Relaxed structures from a DFT study of these cases:
- GeH4 adsorbed on amorphous Si3N4 with 4.3 NH2 and 4.3 NH per nm²
- the reaction GeH4 → GeH3* + H* (with the H going to the surface's N, opening one of the surface's Si-N bonds) on amorphous Si3N4 with 4.3 NH2 and 4.3 NH per nm²
- the reaction N-H* + GeH4 → N-GeH3* + H2 on amorphous Si3N4 with 4.3 NH2 and 4.3 NH per nm²

They can include metastable forms and reference structures, such as a clean host or a free molecule. Learned potentials proposed many of the starting structures, and made any amorphous part.

A slab (H28N46Si31), relaxed in r2SCAN+rVV10 with the first 39 atoms held:
105
Lattice="10.7284 0 0 0.5929 10.8538 0 0 0 27.5" pbc="T T F"
H 2.188 4.547 6
H 5.754 2.33 6.18
H 10.494 4.26 6.169
H 3.997 7.335 6.398
H 6.981 8.052 6.418
H 3.483 2.948 6.589
H 6.258 10.457 6.727
H 5.228 4.858 6.786
Si 1.007 4.578 6.898
H 1.956 8.568 7.009
H 10.335 1.802 7.178
N 3.734 6.919 7.282
Si 5.192 1.868 7.478
N 3.711 2.662 7.536
N 8.811 6.255 7.483
H 2.967 10.382 7.474
N 5.474 0.144 7.553
H 8.732 0.884 7.606
H 11.187 8.916 7.608
N 0.959 6.191 7.706
Si 7.428 7.49 7.714
N 8.138 0.096 7.828
Si 4.791 5.75 7.882
Si 2.231 7.385 7.867
N 10.335 8.554 8.019
N 1.193 3.546 8.276
Si 10.277 6.88 8.401
N 3.258 10.443 8.433
Si 10.619 2.415 8.501
N 6.178 6.616 8.522
Si 6.696 0.455 8.708
N 6.376 2.136 8.84
Si 2.89 3.427 8.774
Si 9.291 9.658 8.783
Si 8.696 4.95 8.914
N 7.897 8.588 8.904
N 9.094 3.269 8.985
N 3.942 4.813 9.137
N 2.371 7.853 9.543
Si 2.262 0.796 9.616
N 0.541 1.135 9.557
Si 3.484 9.262 9.63
Si 7.498 3.028 9.839
N 9.795 5.968 9.782
N 7.276 4.741 9.896
N 3.079 2.261 9.997
N 4.979 8.627 9.999
Si 6.638 8.919 10.039
Si 6.423 6.199 10.214
N 7.104 10.531 10.345
N 9.649 10.518 10.316
Si 3.923 5.09 10.825
N 3.424 10.561 10.811
Si 10.532 0.266 10.9
Si 1.964 7.062 11.103
N 7.033 7.59 11.099
N 5.012 6.282 11.247
N 2.298 5.337 11.283
Si 10.029 5.746 11.438
N 7.794 2.456 11.458
Si 8.428 10.336 11.51
Si 3.653 2.448 11.624
N 4.639 3.788 11.6
Si 4.702 7.944 11.613
N 0.964 9.676 11.614
N 10.509 4.113 11.788
N 11.107 7.047 11.756
N 3.035 7.986 12.143
N 4.739 1.269 12.251
N 10.499 1.358 12.263
Si 9.446 2.758 12.271
Si 4.374 10.705 12.269
Si 1.427 4.236 12.365
Si 10.637 8.57 12.423
N 8.959 8.859 12.373
Si 6.457 1.771 12.544
H 5.112 4.003 12.474
N 8.733 6.03 12.519
Si 7.916 7.512 12.542
N 2.217 2.701 12.576
N 5.26 9.276 12.587
Si 2.142 9.356 12.842
N 7.389 0.385 12.897
H 8.514 5.304 13.189
Si 1.279 1.388 13.265
N 2.94 10.816 13.327
H 5.763 9.118 13.453
H 7.901 10.686 13.737
N 6.229 2.894 13.821
N 9.087 3.187 13.922
N 0.862 8.79 13.873
N 1.304 4.843 13.996
N 7.028 7.629 14.034
H 0.964 5.796 14.057
H 7.062 3.319 14.21
H 6.402 6.861 14.248
H 9.85 3.744 14.297
H 8.975 2.381 14.528
H 5.518 2.685 14.506
H 2.165 4.779 14.526
H 0.966 8.122 14.623
H 7.616 7.793 14.842
N 0.857 1.657 14.907
H 0.758 2.614 15.215
H 1.426 1.135 15.556

A slab (GeH30N46Si31), relaxed in r2SCAN+rVV10 with the first 39 atoms held:
108
Lattice="10.7284 0 0 0.5929 10.8538 0 0 0 27.5" pbc="T T F"
H 2.188 4.547 6
H 5.754 2.33 6.18
H 10.494 4.26 6.169
H 3.997 7.335 6.398
H 6.981 8.052 6.418
H 3.483 2.948 6.589
H 6.258 10.457 6.727
H 5.228 4.858 6.786
Si 1.007 4.578 6.898
H 1.956 8.568 7.009
H 10.335 1.802 7.178
N 3.734 6.919 7.282
Si 5.192 1.868 7.478
N 3.711 2.662 7.536
N 8.811 6.255 7.483
H 2.967 10.382 7.474
N 5.474 0.144 7.553
H 8.732 0.884 7.606
H 11.187 8.916 7.608
N 0.959 6.191 7.706
Si 7.428 7.49 7.714
N 8.138 0.096 7.828
Si 4.791 5.75 7.882
Si 2.231 7.385 7.867
N 10.335 8.554 8.019
N 1.193 3.546 8.276
Si 10.277 6.88 8.401
N 3.258 10.443 8.433
Si 10.619 2.415 8.501
N 6.178 6.616 8.522
Si 6.696 0.455 8.708
N 6.376 2.136 8.84
Si 2.89 3.427 8.774
Si 9.291 9.658 8.783
Si 8.696 4.95 8.914
N 7.897 8.588 8.904
N 9.094 3.269 8.985
N 3.942 4.813 9.137
N 2.371 7.853 9.543
Si 2.263 0.796 9.616
N 0.541 1.136 9.558
Si 3.484 9.262 9.631
Si 7.499 3.028 9.836
N 9.794 5.97 9.782
N 7.275 4.741 9.895
N 3.084 2.26 9.995
N 4.978 8.627 9.999
Si 6.637 8.919 10.039
Si 6.423 6.2 10.215
N 7.102 10.532 10.344
N 9.648 10.517 10.316
Si 3.922 5.09 10.826
N 3.425 10.561 10.811
Si 10.531 0.264 10.899
Si 1.964 7.063 11.103
N 7.03 7.592 11.101
N 5.012 6.28 11.248
N 2.297 5.336 11.281
Si 10.027 5.747 11.437
N 7.795 2.456 11.454
Si 8.427 10.335 11.51
Si 3.648 2.447 11.625
N 4.636 3.787 11.609
Si 4.704 7.943 11.614
N 0.964 9.674 11.613
N 10.506 4.114 11.785
N 11.107 7.046 11.756
N 3.036 7.985 12.143
N 4.734 1.271 12.258
N 10.493 1.355 12.263
Si 9.445 2.758 12.268
Si 4.371 10.704 12.272
Si 1.424 4.235 12.363
Si 10.636 8.569 12.424
N 8.959 8.859 12.373
Si 6.458 1.775 12.54
H 5.095 4.009 12.488
N 8.729 6.029 12.517
Si 7.914 7.513 12.545
N 2.206 2.696 12.563
N 5.258 9.277 12.588
Si 2.14 9.355 12.844
N 7.382 0.383 12.895
H 8.525 5.313 13.201
Si 1.274 1.387 13.264
N 2.937 10.817 13.327
H 5.762 9.121 13.455
H 7.893 10.687 13.737
N 6.249 2.871 13.844
N 9.09 3.189 13.92
N 0.86 8.79 13.873
N 1.303 4.836 13.995
N 7.031 7.633 14.036
H 7.125 3.326 14.105
H 0.978 5.793 14.063
H 9.85 3.755 14.29
H 6.407 6.868 14.262
H 8.988 2.385 14.531
H 2.158 4.749 14.532
H 0.961 8.13 14.629
H 7.611 7.821 14.844
N 0.852 1.658 14.905
H 3.748 2.986 15.018
H 0.751 2.616 15.209
Ge 5.163 2.478 15.275
H 5.109 0.971 15.541
H 1.437 1.149 15.551
H 5.769 3.194 16.482
